Relaxed structures: Au3Mg on amorphous HfO2

The learned potential PET-MAD made the oxide and the electrode by melting and quenching. DFT then relaxed the atoms toward forces of 0.1 eV/Å.

A periodic stack of oxide and electrode (Au49Hf42Mg16O84), relaxed in r2SCAN:
191
Lattice="10.5 0 0 0 10.5 0 0 0 26.8129" pbc="T T T"
O 9.002 3.099 0.225
Hf 4.078 5.791 0.279
Hf 5.568 0.139 0.422
O 1.377 2.192 0.911
O 7.149 9.225 0.933
Hf 7.085 7.102 1.096
O 0.376 7.823 1.226
O 9.176 0.803 1.624
O 0.771 4.68 1.601
O 3.575 4.291 1.709
O 5.633 5.828 1.679
O 3.16 6.896 1.727
O 2.026 9.979 1.809
O 4.76 9.488 1.889
Hf 0.038 9.718 1.989
O 6.186 1.126 2.163
O 8.787 6.565 2.249
Hf 2.076 3.257 2.505
Hf 0.26 6.308 2.609
Hf 3.227 8.68 2.852
O 6.746 7.725 3.019
Hf 6.948 9.712 3.034
Hf 4.399 5.402 3.289
O 9.042 9.003 3.256
Hf 9.223 1.948 3.353
O 3.102 1.838 3.619
O 5.605 3.742 3.587
O 0.183 0.38 3.707
Hf 5.123 1.769 3.728
O 0.474 3.026 3.727
O 1.363 7.703 3.695
O 2.496 4.767 4.042
O 4.357 7.308 4.114
O 7.963 0.7 4.214
O 8.19 3.482 4.164
O 9.838 5.711 4.338
Hf 8.335 7.221 4.29
O 5.403 10.351 4.366
O 2.631 9.693 4.68
Hf 1.58 1.094 5.051
O 7.446 8.956 5.188
O 6.83 6.183 5.261
Hf 9.329 10.089 5.422
Hf 6.601 4.024 5.453
Hf 9.856 3.956 5.491
O 4.635 4.944 5.491
O 10.003 1.845 5.565
O 5.925 2.067 5.635
O 9.928 8.102 5.597
Hf 1.481 8.278 5.653
Hf 4.995 7.007 6.025
Hf 2.613 4.679 6.075
O 2.855 6.801 6.247
Hf 6.311 10.433 6.21
O 2.341 2.548 6.319
O 0.782 10.172 6.279
O 0.752 4.878 6.504
O 8.277 4.286 6.649
O 5.326 8.774 6.901
O 8.173 0.135 6.97
Mg 8.049 5.496 8.169
Mg 2.042 2.171 8.252
Au 5.454 5.322 8.347
Au 5.45 1.009 8.743
Mg 8.232 0.685 8.799
Mg 5.092 8.829 8.884
Au 2.15 8.948 8.914
Au 9.995 3.084 9.45
Au 7.098 3.29 9.544
Au 1.851 4.552 9.569
Au 3.525 6.774 9.635
Au 0.301 0.366 9.697
Au 4.251 3.246 9.82
Au 10.004 5.884 9.828
Au 8.136 7.85 9.921
Au 3.06 0.694 10.282
Au 0.282 8.277 10.936
Au 6.784 9.982 10.873
Au 8.688 1.527 11.355
Au 7.663 5.524 11.476
Au 5.607 7.538 11.504
Mg 1.067 2.622 11.653
Au 3.863 5.134 11.949
Mg 6.256 3.276 12.166
Au 0.997 5.571 12.227
Mg 2.847 7.758 12.155
Au 4.395 10.052 12.448
Au 3.725 2.331 12.518
Au 1.436 10.391 12.493
Mg 9.034 9.608 12.599
Au 9.303 3.764 12.947
Au 6.943 0.819 13.372
Au 0.466 7.97 13.705
Au 5.976 5.715 13.763
Mg 8.714 6.211 13.896
Au 10.339 1.463 14.156
Au 1.628 3.659 14.232
Au 6.042 8.585 14.19
Au 3.007 6.082 14.568
Au 7.073 3.375 14.84
Au 3.127 8.828 14.799
Au 2.521 1.087 14.946
Mg 4.332 3.61 14.9
Au 8.623 8.653 15.174
Au 5.202 0.941 15.431
Mg 0.649 9.711 15.853
Au 8.264 1.084 16.015
Au 9.751 3.587 16.023
Au 10.461 6.553 15.98
Mg 5.941 6.73 16.207
Au 1.876 4.813 16.809
Au 6.599 9.455 16.972
Au 3.531 7.033 17.319
Au 7.376 4.626 17.432
Au 4.618 4.436 17.623
Au 3.898 9.727 17.568
Au 3.433 1.948 17.663
Mg 6.278 1.969 17.728
Au 8.179 7.221 17.777
Au 0.774 2.726 18.238
Mg 8.96 10.168 18.189
Au 0.27 8.178 18.284
Au 1.393 0.112 18.411
Mg 10.098 5.214 18.432
Mg 5.399 7.881 19.14
O 6.047 1.733 19.727
O 8.672 0.089 20.088
Hf 4.478 2.941 20.158
O 0.221 5.22 20.374
O 6.16 9.079 20.497
O 3.199 4.527 20.608
Hf 1.385 3.591 20.799
O 5.136 6.795 20.786
Hf 6.859 0.356 20.933
O 7.844 6.637 20.857
Hf 10.451 0.084 21.033
O 3.105 2.006 21.214
O 0.119 2.072 21.336
O 1.88 9.999 21.499
O 5.619 4.021 21.556
Hf 9.499 6.121 21.697
O 10.191 8.47 21.771
Hf 6.613 7.733 21.964
Hf 4.251 5.609 22.06
O 7.616 1.698 22.311
O 8.957 4.22 22.316
O 5.29 0.563 22.443
O 2.5 6.443 22.543
Hf 3.344 0.497 22.61
Hf 1.615 8.241 22.565
Hf 7.11 3.552 22.795
O 1.268 3.709 22.83
O 7.419 9.566 22.757
O 9.988 0.366 23.004
O 8.26 7.145 23.34
O 3.392 9.048 23.265
Hf 10.1 2.482 23.38
O 0.193 6.401 23.384
O 5.26 7.059 23.391
O 3.727 4.434 23.746
Hf 9.256 8.989 23.778
Hf 6.804 0.686 24.129
O 5.824 2.575 24.236
Hf 1.745 5.218 24.19
O 0.839 8.87 24.232
O 2.876 1.341 24.367
O 7.36 4.781 24.365
O 8.343 2.345 24.546
O 10.21 4.19 24.708
Hf 9.066 5.999 24.927
Hf 4.351 8.217 24.916
Hf 4.026 2.976 25.144
O 8.37 10.251 25.069
O 5.494 9.929 25.204
O 0.358 1.811 25.385
O 2.881 6.748 25.433
O 9.451 7.883 25.541
O 2.365 3.995 25.844
Hf 7.207 3.65 26.017
O 0.533 5.934 26.001
O 2.766 9.259 26.038
Hf 1.004 7.965 26.132
O 5.231 4.124 26.34
Hf 2.048 0.643 26.367
Hf 9.123 1.077 26.396
O 6.947 1.463 26.375
O 5.383 7.25 26.404
Hf 0.418 3.763 26.617
O 7.937 5.6 26.62
O 3.955 1.389 26.731
O 0.205 10.091 26.717

A periodic stack of oxide and electrode (Au49Hf42Mg16O84), relaxed in r2SCAN:
191
Lattice="10.5 0 0 0 10.5 0 0 0 26.2972" pbc="T T T"
O 0.834 0.952 0.096
O 6.739 8.835 0.228
Hf 7.475 0.207 0.271
Hf 5.336 3.196 0.253
O 9.323 7.95 0.312
O 4.513 1.231 0.431
O 7.1 2.14 0.746
O 1.001 5.76 0.935
Hf 2.55 7.322 0.874
O 3.832 9.024 1.11
O 9.17 10.423 1.334
O 9.548 3.231 1.684
O 3.859 3.29 1.689
Hf 0.085 1.373 1.891
O 6.897 6.807 1.859
Hf 5.538 8.371 1.886
O 6.071 4.151 1.982
O 4.109 6.563 2
O 2.327 0.676 2.124
O 6.235 10.382 2.112
O 1.479 8.391 2.194
Hf 9.904 8.488 2.206
Hf 4.202 1.36 2.473
Hf 0.057 4.794 2.63
O 9.434 6.466 2.598
Hf 7.618 3.022 2.677
Hf 4.257 4.825 3.027
O 2.1 5.053 3.212
O 0.189 10.411 3.33
O 8.3 8.658 3.366
O 8.636 1.386 3.49
O 0.646 2.656 3.574
O 6.082 1.859 3.733
O 8.378 4.539 3.823
Hf 7.609 6.551 3.783
Hf 2.043 9.632 3.766
O 5.878 8.495 3.917
Hf 7.291 10.331 3.916
O 3.945 0.026 4.045
O 3.658 2.75 4.165
O 5.781 5.471 4.223
O 0.439 7.907 4.247
O 3.145 8.121 4.731
O 0.305 5.016 4.805
Hf 1.826 6.578 4.92
Hf 1.904 3.518 5.009
Hf 10.204 1.161 5.061
O 3.34 5.179 5.351
Hf 4.841 1.579 5.489
O 8.655 6.982 5.514
O 8.863 10.152 5.604
O 6.283 0.01 5.687
Hf 4.764 8.911 5.737
O 1.044 9.922 5.653
O 1.486 1.815 5.881
O 9.159 2.623 5.918
Hf 9.164 4.549 6.091
Hf 10.078 8.445 6.059
Hf 5.279 5.204 6.275
O 5.721 7.247 6.257
O 7.234 4.947 6.503
O 3.906 0.213 6.564
O 1.07 7.112 6.64
O 4.907 3.151 6.668
Mg 2.063 0.353 7.167
Mg 7.433 6.94 7.242
Mg 7.699 0.093 7.255
Au 1.031 3.926 7.763
Mg 1.813 6.478 8.343
Au 3.731 8.444 8.531
Mg 4.469 2.965 8.62
Au 9.472 5.653 8.704
Au 9.173 8.534 8.694
Au 4.823 5.827 8.942
Au 9.681 0.975 8.963
Au 6.435 9.017 9.084
Au 1.19 9.484 9.291
Au 6.697 1.335 9.467
Au 2.06 1.685 9.547
Mg 8.795 3.305 9.963
Au 2.614 4.351 10.054
Mg 7.334 6.413 10.261
Au 6.152 3.866 10.551
Au 2.392 7.037 10.892
Au 0.16 5.069 11.207
Mg 8.822 10.197 11.19
Au 4.317 1.804 11.317
Au 5.138 7.769 11.287
Au 10.267 7.876 11.296
Au 3.096 9.784 11.309
Au 0.06 1.801 11.646
Au 6.196 10.266 11.857
Au 8.12 4.709 12.248
Au 4.333 5.343 12.336
Au 7.752 7.907 12.419
Au 2.209 3.368 12.673
Mg 6.604 2.326 12.803
Au 0.79 9.907 13.206
Au 2.842 7.743 13.541
Au 8.835 0.728 13.756
Au 0.27 4.915 13.962
Au 4.093 2.228 14.24
Mg 5.565 7.53 14.16
Mg 0.64 2.07 14.512
Au 5.921 4.704 14.478
Au 5.938 0.187 14.625
Au 8.355 3.246 14.63
Au 8.403 6.224 14.556
Mg 3.166 10.197 14.576
Mg 2.987 5.114 14.758
Mg 0.357 7.679 14.776
Au 8.09 8.915 14.981
Au 4.83 8.976 16.711
Au 9.409 0.929 16.759
Au 9.913 3.587 16.944
Au 4.318 6.368 16.89
Au 6.946 7.12 16.906
Au 4.219 1.083 17.044
Au 1.557 1.333 16.963
Au 6.831 1.727 17
Au 4.673 3.726 16.984
Au 2.122 9.236 17.018
Au 2.028 3.977 17.055
Au 1.664 6.619 17.07
Au 7.287 4.397 17.232
Au 9.954 8.834 17.162
Au 9.53 6.212 17.328
Mg 7.384 9.677 17.693
Mg 5.985 6.379 19.296
O 9.074 2.441 19.423
O 6.934 10.061 19.564
O 1.782 2.365 19.746
Hf 8.615 4.533 19.729
Hf 3.557 1.608 19.93
O 5.451 2.326 19.953
Hf 7.396 1.522 20.122
O 4.88 7.717 20.281
O 4.998 5.113 20.419
O 7.657 6.235 20.407
O 0.454 0.056 20.512
O 2.168 5.702 20.577
O 3.788 10.328 20.621
Hf 0.128 2.027 20.741
O 10.288 4.289 20.735
Hf 5.551 9.516 20.875
O 7.392 3.546 20.957
O 9.957 7.34 21.116
Hf 3.766 6.425 21.364
Hf 5.45 3.605 21.613
O 8.804 1.242 21.69
Hf 0.612 5.801 21.75
Hf 0.337 9.093 21.721
O 6.322 0.743 21.835
O 3.696 2.459 21.855
O 1.977 7.845 22.057
Hf 8.046 7.117 22.211
O 6.399 8.539 22.47
O 0.934 2.263 22.648
O 4.015 4.763 22.729
O 9.059 8.95 22.735
O 9.138 5.517 22.871
O 6.528 5.639 23.098
Hf 7.607 1.212 23.323
O 1.52 4.957 23.345
O 4.227 7.309 23.312
O 6.497 2.932 23.448
Hf 2.66 3.181 23.474
O 0.82 9.807 23.64
Hf 7.951 4.367 24.03
O 8.989 2.637 24.089
Hf 2.405 8.118 24.051
O 0.421 7.188 24.194
Hf 4.863 5.575 24.408
Hf 5.758 8.718 24.404
Hf 0.276 1.58 24.486
O 7.87 7.695 24.462
O 2.517 1.429 24.566
O 3.868 9.492 24.649
O 6.509 0.114 24.692
Hf 9.723 8.764 24.688
O 9.031 0.25 24.944
O 4.039 3.811 25.103
O 0.887 3.397 25.177
Hf 0.617 5.351 25.245
O 2.765 6.443 25.317
O 6.522 4.75 25.603
O 9.056 5.324 25.573
O 5.53 7.063 25.618
O 1.696 8.826 25.915
Hf 2.811 0.146 26.096
Hf 7.598 6.704 26.241

A periodic stack of oxide and electrode (Au49Hf42Mg16O84), relaxed in r2SCAN:
191
Lattice="10.5 0 0 0 10.5 0 0 0 26.6775" pbc="T T T"
Hf 2.28 0.264 0.153
O 0.513 1.294 0.215
Hf 2.763 7.647 0.167
O 5.677 1.486 0.397
Hf 0.579 5.12 0.55
Hf 5.839 10.064 0.934
O 7.596 3.004 1.253
O 6.628 5.949 1.336
O 9.255 6.64 1.271
O 9.799 3.914 1.46
O 1.342 6.846 1.463
Hf 9.496 1.676 1.589
O 4.333 3.492 1.606
O 6.999 8.471 1.598
O 3.063 1.173 1.835
O 3.906 6.889 1.792
O 2.022 9.348 1.841
O 1.924 4.538 2.078
Hf 8.159 4.922 2.244
Hf 10.446 8.242 2.217
O 9.575 10.135 2.226
Hf 5.87 2.362 2.317
O 6.788 0.543 2.509
O 4.723 9.308 2.483
O 0.746 1.953 2.744
Hf 5.633 7.419 2.735
Hf 2.689 2.899 2.934
Hf 2.517 6.189 3.279
Hf 3.176 10.259 3.293
O 6.911 3.613 3.557
O 8.898 1.746 3.652
O 4.439 1.659 3.806
O 6.635 6.037 3.841
O 1.207 7.696 3.811
O 9.148 8.166 3.787
Hf 8.072 10.078 3.844
O 9.235 5.403 3.883
O 3.791 4.41 4.2
O 4.18 7.07 4.356
O 6.745 8.588 4.39
O 1.525 10.217 4.497
Hf 0.247 1.36 4.631
O 1.952 2.508 4.804
O 1.452 5.229 4.814
Hf 7.944 6.99 5.075
O 6.992 0.973 5.224
Hf 7.783 2.863 5.226
O 4.151 9.958 5.199
Hf 5.46 5.11 5.349
O 9.596 10.209 5.254
Hf 0.578 8.665 5.554
Hf 10.186 5.049 5.692
Hf 5.054 1.253 5.806
O 9.783 2.912 5.799
O 5.834 3.215 5.934
O 7.867 4.927 5.917
Hf 2.67 3.893 6.11
O 9.837 7.019 6.06
Hf 4.296 8.209 6.088
O 6.095 6.911 6.317
O 2.347 7.924 6.389
O 3.9 5.419 6.691
O 3.564 2.192 6.834
O 1.018 4.282 7.157
Au 0.696 0.047 7.827
Mg 10.477 2.646 7.768
Mg 2.741 6.423 8.089
Au 5.95 10.444 8.118
Mg 6.355 7.08 8.246
Mg 3.129 1.172 8.446
Au 7.926 1.959 8.654
Au 8.349 8.976 8.748
Au 4.166 8.531 9.032
Au 8.758 6.25 9.143
Au 0.502 8.074 9.19
Au 3.32 3.88 9.791
Au 5.387 2.043 9.893
Au 9.551 3.799 10.054
Mg 6.899 4.324 10.055
Au 1.194 2.054 10.239
Au 1.239 5.662 10.241
Au 4.891 6.095 10.305
Mg 10.142 10.37 10.465
Au 2.533 10.126 10.736
Au 7.467 0.225 10.931
Mg 6.896 8.069 11.13
Mg 4.894 0.382 11.871
Mg 1.41 7.87 11.873
Mg 9.324 5.844 12.021
Au 4.365 8.223 12.085
Au 9.398 1.94 12.197
Au 4.813 3.449 12.288
Au 9.264 8.592 12.287
Au 6.645 5.711 12.448
Au 0.792 3.935 12.492
Au 2.995 5.803 12.623
Au 2.686 1.729 12.841
Au 0.788 10.341 13.153
Au 6.942 1.31 13.546
Au 8.381 3.707 14.101
Au 0.683 6.093 14.258
Au 4.891 9.873 14.296
Au 2.691 8.162 14.396
Au 7.619 9.185 14.467
Au 2.666 3.912 14.62
Au 8.365 6.488 14.554
Mg 5.406 7.13 14.71
Au 5.749 4.363 14.751
Mg 9.437 1.131 14.879
Mg 4.545 1.922 14.893
Mg 10.318 8.565 14.952
Au 3.029 10.165 16.514
Au 5.695 0.097 16.935
Au 0.319 2.625 16.875
Au 2.925 2.509 17.023
Au 0.068 5.362 16.967
Au 1.554 7.814 17.047
Au 8.177 2.557 17.101
Au 2.7 5.305 17.134
Au 0.439 10.389 17.059
Au 7.911 5.292 17.242
Au 6.569 8.048 17.241
Au 8.302 10.337 17.195
Au 5.572 2.89 17.295
Au 5.291 5.671 17.262
Au 9.302 7.792 17.41
Mg 3.991 8.106 18.283
Au 3.996 0.833 18.972
Mg 9.603 3.9 19.084
O 3.719 8.158 20.221
O 0.504 0.105 20.42
O 0.692 3.483 20.358
O 3.835 4.592 20.39
O 0.646 7.05 20.395
O 6.246 6.736 20.605
O 6.488 3.22 20.711
O 9.105 5.046 20.657
Hf 4.447 2.794 20.777
O 8.686 8.833 21.079
Hf 0.154 8.79 21.162
Hf 7.238 5.112 21.319
Hf 0.624 5.322 21.28
Hf 4.157 6.406 21.286
O 5.897 10.173 21.26
Hf 0.582 1.782 21.408
Hf 3.862 9.847 21.478
O 2.89 1.492 21.647
Hf 6.872 8.482 21.642
O 9.116 1.828 21.853
Hf 7.19 2.043 22.348
O 2.413 5.914 22.314
O 1.937 9.342 22.299
O 4.742 8.056 22.542
O 5.342 5.362 22.578
O 5.045 2.326 22.669
O 7.769 6.443 22.88
O 7.46 3.851 23.085
O 10.337 8.082 23.148
O 0.133 5.215 23.22
O 1.222 2.442 23.267
O 6.948 9.058 23.559
O 4.2 10.403 23.581
Hf 3.289 1.837 23.709
O 7.161 1.223 24.23
O 3.371 3.942 24.231
Hf 6.392 5.287 24.243
Hf 9.405 6.573 24.191
Hf 1.235 9.146 24.206
O 10.02 0.113 24.289
Hf 2.029 5.469 24.304
Hf 4.977 8.751 24.457
O 1.944 0.464 24.73
O 2.853 7.685 24.656
Hf 8.212 10.019 24.899
Hf 0.246 2.062 25.008
O 5.712 6.89 25.29
O 9.066 2.922 25.409
O 8.068 5.651 25.448
O 0.502 6.334 25.499
O 8.876 8.16 25.477
O 5.785 3.852 25.589
O 1.209 3.811 25.78
O 3.359 1.93 25.901
Hf 7.246 2.38 25.941
O 6.498 9.203 25.925
Hf 3.879 3.781 26.302
O 2.943 5.629 26.265
O 1.261 8.982 26.261
O 4.009 9.368 26.48
Hf 7.403 7.26 26.625
O 8.232 0.654 26.658

A periodic stack of oxide and electrode (Au49Hf42Mg16O84), relaxed in r2SCAN:
191
Lattice="10.5 0 0 0 10.5 0 0 0 26.859" pbc="T T T"
O 9.945 0.589 0.023
Hf 10.458 2.72 0.064
Hf 0.103 6.741 0.206
O 9.118 8.452 0.341
Hf 3.31 7.449 0.528
O 5.134 0.806 0.601
O 1.637 1.802 0.774
Hf 7.255 7.334 0.785
Hf 3.59 2.232 1.123
O 7.649 0.129 1.151
O 8.794 2.904 1.189
O 0.319 4.66 1.166
O 4.079 5.628 1.152
O 5.232 7.932 1.187
O 3.091 9.455 1.348
O 8.968 6.315 1.447
Hf 6.945 1.996 1.619
O 6.634 5.479 1.734
O 1.619 6.906 1.679
O 5.273 3.282 1.774
Hf 5.256 9.805 2.009
O 0.677 9.859 1.996
Hf 9.155 9.623 2.304
Hf 8.823 4.559 2.45
O 7.284 8.485 2.557
O 2.898 3.653 2.68
O 3.588 1.091 2.835
Hf 1.601 5.246 2.878
Hf 5.011 5.103 3.006
O 6.136 0.64 3.247
O 7.531 3.054 3.26
Hf 2.186 10.149 3.274
O 10.488 3.956 3.564
O 3.348 6.063 3.614
O 9.092 0.437 3.714
O 9.54 8.108 3.698
O 4.285 9.284 3.727
O 8.062 5.364 4.161
O 5.653 6.729 4.245
O 1.502 1.352 4.322
Hf 7.603 7.378 4.34
Hf 3.453 2.459 4.456
O 5.16 3.678 4.565
O 1.97 8.664 4.626
O 1.061 6.09 4.757
Hf 3.827 7.589 4.9
Hf 0.337 2.833 5.106
Hf 7.121 3.197 5.219
O 7.28 9.268 5.245
Hf 5.481 10.36 5.194
Hf 0.156 7.933 5.393
O 2.227 3.658 5.541
Hf 8.627 0.241 5.605
O 9.034 2.276 5.629
O 4.023 1.091 5.656
O 6.747 1.342 5.866
O 8.731 7.15 6.019
O 10.195 9.702 6.139
O 4.775 8.765 6.239
O 10.431 4.285 6.599
Hf 1.784 5.349 6.63
O 3.349 6.567 6.576
O 7.496 4.339 6.852
Hf 9.036 5.58 7.167
O 0.46 6.853 7.218
Mg 4.337 7.754 7.916
Mg 6.994 3.758 8.72
Mg 0.507 7.772 8.985
Au 10.445 0.23 9.093
Au 7.841 1.189 9.156
Au 2.277 1.853 9.175
Au 5.102 1.895 9.306
Au 2.034 4.568 9.299
Au 6.557 6.955 9.313
Au 2.66 9.604 9.265
Au 4.764 4.902 9.401
Au 5.55 9.638 9.515
Au 8.515 8.811 9.575
Mg 10.276 2.948 9.71
Au 8.862 5.389 9.867
Au 2.699 7.04 10.408
Mg 8.912 0.424 11.699
Au 1.203 0.582 11.689
Au 0.114 8.592 11.761
Mg 6.245 1.942 11.853
Au 8.682 3.178 11.877
Au 6.811 5.16 11.924
Au 0.439 5.86 11.869
Mg 3.525 4.66 11.97
Au 5.026 7.201 12.037
Au 3.474 9.449 12.124
Au 6.502 9.686 12.116
Au 3.599 1.95 12.199
Au 0.963 3.228 12.3
Mg 8.133 7.426 12.296
Mg 2.319 7.354 13.365
Mg 0.411 10.28 14.099
Au 5.089 5.287 14.206
Au 7.04 3.392 14.339
Mg 9.87 4.443 14.273
Au 10.162 7.289 14.381
Mg 5.201 8.635 14.389
Au 6.064 0.729 14.641
Au 8.027 9.118 14.581
Au 3.147 0.322 14.66
Au 2.255 4.748 14.695
Au 8.851 1.336 14.81
Mg 4.224 2.774 14.787
Au 7.725 6.142 14.85
Au 0.984 2.293 15.191
Au 3.658 6.905 15.783
Au 1.543 8.673 15.766
Au 0.612 4.307 17.122
Au 4.676 0.571 17.171
Au 6.778 2.887 17.243
Au 7.393 0.111 17.433
Au 5.764 5.578 17.441
Au 7.987 7.826 17.413
Au 5.35 8.39 17.497
Au 10.026 9.796 17.487
Au 3.946 3.236 17.603
Au 8.5 5.079 17.637
Au 1.937 0.574 17.703
Mg 9.443 2.148 17.788
Au 0.136 6.979 17.783
Au 2.97 5.659 18.223
Au 2.659 8.377 18.242
Au 1.657 2.837 19.39
Mg 4.117 1.413 19.592
O 9.271 1.61 19.677
Mg 6.339 4.166 19.73
O 0.741 9.018 20.327
Hf 0.335 0.411 20.367
O 5.714 2.363 20.573
O 4.372 8.286 20.764
O 7.893 3.768 20.935
Hf 7.722 1.699 20.951
O 6.044 5.706 20.999
O 1.992 6.191 21.02
Hf 4.147 6.372 21.215
Hf 0.333 7.381 21.343
O 8.767 7.599 21.39
O 6.613 10.254 21.442
O 3.717 0.867 21.455
O 3.649 4.287 21.51
O 9.2 0.07 21.652
Hf 1.585 4.265 21.759
Hf 7.956 5.578 21.945
O 10.101 5.426 22.034
Hf 4.685 9.703 22.053
O 1.084 0.695 22.231
Hf 4.597 2.673 22.314
Hf 7.85 9.039 22.533
O 0.212 3.037 22.795
O 8.01 1.834 22.934
O 4.054 6.895 23.149
O 0.766 7.955 23.129
O 7.162 7.088 23.216
Hf 9.957 1.173 23.378
O 3.064 9.365 23.37
O 2.825 2.879 23.451
O 5.741 3.508 23.599
O 1.701 5.374 23.579
Hf 2.534 0.782 23.707
O 4.695 0.962 23.729
O 8.164 4.573 23.704
O 5.871 9.14 23.678
Hf 10.158 4.558 24.132
O 8.888 9.84 24.117
Hf 2.321 7.56 24.247
Hf 7.297 2.821 24.587
Hf 5.712 7.166 24.616
O 0.853 0.68 24.83
Hf 2.858 4.404 24.993
O 9.347 2.681 25.1
O 4.634 5.464 25.161
O 6.916 0.854 25.335
O 9.939 6.073 25.4
Hf 5.126 10.305 25.356
O 1.051 3.748 25.57
O 4.105 8.241 25.571
O 3.159 0.385 25.751
O 2.282 6.216 25.952
Hf 8.333 10.065 26.049
O 6.781 6.159 26.072
O 1.337 8.427 26.145
O 6.704 8.775 26.059
O 3.89 3.322 26.348
O 6.777 3.159 26.533
Hf 5.521 4.68 26.844
Hf 1.414 10.334 26.782

A periodic stack of oxide and electrode (Au49Hf42Mg16O84), relaxed in r2SCAN:
191
Lattice="10.5 0 0 0 10.5 0 0 0 26.9549" pbc="T T T"
Hf 6.162 3.939 0.118
Hf 1.282 1.425 0.225
O 7.989 5.242 0.678
Hf 0.014 8.652 0.693
O 9.889 2.08 0.754
Hf 7.982 1.212 0.86
O 6.001 2.061 1.06
O 1.502 10.086 1.084
O 0.198 4.739 1.199
O 9.244 9.991 1.469
O 1.6 7.673 1.589
O 2.602 5.365 1.794
O 4.171 9.476 1.827
O 6.934 7.298 1.915
O 5.823 4.624 2.013
O 6.89 10.161 1.962
O 1.562 2.345 2.066
O 9.692 7.42 2.136
O 8.052 2.984 2.264
Hf 10.098 3.187 2.599
Hf 0.958 6.037 2.714
Hf 7.598 5.451 2.776
Hf 2.429 9.088 2.819
Hf 8.208 8.689 2.862
O 4.228 1.375 3.02
Hf 5.797 2.855 3.037
Hf 5.456 10.285 3.338
O 9.537 5.023 3.491
O 1.637 0.179 3.742
Hf 2.552 2.293 3.791
O 1.336 4.06 4.006
O 9.637 1.956 4.115
O 6.616 1.382 4.181
O 1.538 7.61 4.161
O 4.256 3.444 4.311
O 7.946 6.838 4.254
O 4.001 9.123 4.272
O 9.317 9.501 4.349
O 6.959 4.112 4.416
O 6.678 9.097 4.513
Hf 0.108 0.441 5.037
O 5.138 6.14 5.294
Hf 7.92 2.452 5.459
O 1.525 1.97 5.556
Hf 8.998 5.814 5.648
Hf 4.83 7.981 5.712
Hf 4.97 4.326 5.988
O 9.385 3.784 6.068
O 0.539 5.833 6.079
Hf 8.046 9.206 6.115
O 8.655 0.659 6.215
Hf 1.168 3.892 6.184
O 9.428 7.74 6.247
Hf 1.224 7.765 6.177
O 3.062 4.259 6.533
O 0.747 9.726 6.533
O 3.12 7.844 6.643
O 6.343 2.837 6.697
O 6.221 8.629 7.012
Au 7.466 5.612 7.974
Mg 0.267 9.975 8.407
Mg 6.353 2.792 8.656
Au 0.85 2.859 8.871
Au 9.051 7.795 8.917
Mg 6.206 8.119 8.912
Au 4.975 5.173 8.971
Au 8.177 10.419 9.005
Mg 9.865 5.124 9.425
Au 1.318 7.578 9.387
Au 3.679 2.501 9.898
Au 5.499 0.483 10.05
Au 8.8 2.477 10.071
Au 2.189 4.908 10.177
Mg 2.829 9.816 10.447
Au 3.953 7.182 10.576
Au 0.365 0.737 10.746
Au 7.205 4.645 10.964
Au 7.191 9.15 11.278
Au 9.089 6.865 11.505
Mg 4.516 4.49 11.712
Mg 6.849 2.048 11.881
Au 0.619 8.753 11.949
Mg 1.663 2.815 12.126
Au 9.746 4.163 12.292
Mg 6.436 6.914 12.423
Au 4.652 9.322 12.416
Mg 1.26 6.143 12.464
Au 4.341 1.922 12.786
Au 2.302 0.141 13.038
Au 9.203 1.372 12.957
Au 3.908 6.695 13.418
Au 8.879 9.029 13.509
Au 6.522 4.326 13.791
Au 8.722 6.23 14.165
Au 3.794 4.14 14.524
Au 6.661 1.66 14.615
Au 1.036 4.117 14.555
Au 6.379 9.441 14.682
Au 0.677 1.431 14.965
Mg 8.928 3.332 15.011
Au 0.756 9.149 14.98
Au 1.8 6.652 15.163
Au 6.156 6.786 15.186
Mg 3.659 8.999 15.212
Au 3.387 1.352 15.464
Mg 8.784 0.113 15.664
Au 9.993 5.529 16.534
Au 7.258 4.639 16.831
Au 5.207 2.707 17.049
Au 4.491 5.301 17.171
Au 0.065 2.852 17.406
Au 4.782 0.007 17.554
Au 7.853 2.102 17.613
Au 7.928 7.265 17.614
Au 0.045 8.02 17.652
Au 2.659 7.407 17.798
Au 5.303 7.864 17.757
Au 2.063 10.143 17.75
Au 7.388 9.914 17.947
Au 9.989 0.215 18.052
Au 1.888 4.716 18.212
Mg 2.852 2.181 18.366
Mg 9.019 5.04 19.015
Mg 4.016 5.637 19.803
O 7.305 5.093 20.087
O 10.397 6.03 20.087
O 2.602 1.809 20.312
O 9.504 3.563 20.485
O 5.105 6.958 20.74
Hf 7.172 7.068 20.733
Hf 1.976 10.375 20.748
Hf 0.8 4.363 20.814
O 7.654 1.134 20.949
Hf 7.541 3.229 20.935
O 2.315 8.341 20.944
O 5.427 2.596 21.024
O 8.905 8.091 21.029
O 0.066 9.87 21.042
O 4.081 10.189 21.124
Hf 0.386 7.611 21.238
O 3.269 4.71 21.407
O 6.558 9.158 21.393
Hf 5.788 0.65 21.752
Hf 3.485 2.758 21.871
Hf 4.33 8.365 21.894
Hf 8.632 9.974 21.941
O 1.287 2.964 22.235
O 1.081 5.801 22.292
O 7.527 6.293 22.455
O 1.842 0.236 22.824
O 7.546 3.552 22.875
O 9.435 1.061 23.096
O 4.441 1.499 23.146
O 0.369 8.07 23.236
O 6.992 0.545 23.375
Hf 2.796 5.516 23.396
O 3.017 7.703 23.405
O 4.834 5.966 23.462
Hf 0.577 1.821 23.729
O 5.168 8.981 23.655
O 8.537 8.967 23.735
O 3.15 3.564 23.883
Hf 6.748 5.33 23.947
Hf 1.72 9.241 24.304
Hf 7.914 2.12 24.488
O 9.731 3.023 24.672
Hf 9.649 7.27 24.729
O 6.752 7.379 24.742
Hf 6.883 9.522 24.795
O 6.06 3.326 24.875
Hf 4.589 7.419 25.015
Hf 4.32 2.284 25.083
O 8.416 5.526 25.105
O 0.992 0.538 25.263
O 3.028 6.057 25.411
O 5.441 0.589 25.537
O 0.338 5.774 25.618
O 0.561 8.421 25.698
O 3.247 8.97 25.671
O 8.009 0.484 25.877
O 5.699 5.753 26.133
O 1.278 3.274 26.21
O 7.904 2.981 26.414
Hf 9.699 4.274 26.359
O 8.767 8.029 26.419
O 3.227 1.28 26.548
O 5.725 8.622 26.491
O 4.086 3.726 26.649
Hf 2.377 4.829 26.886
Hf 7.14 6.978 26.888
Hf 4.302 10.111 26.887
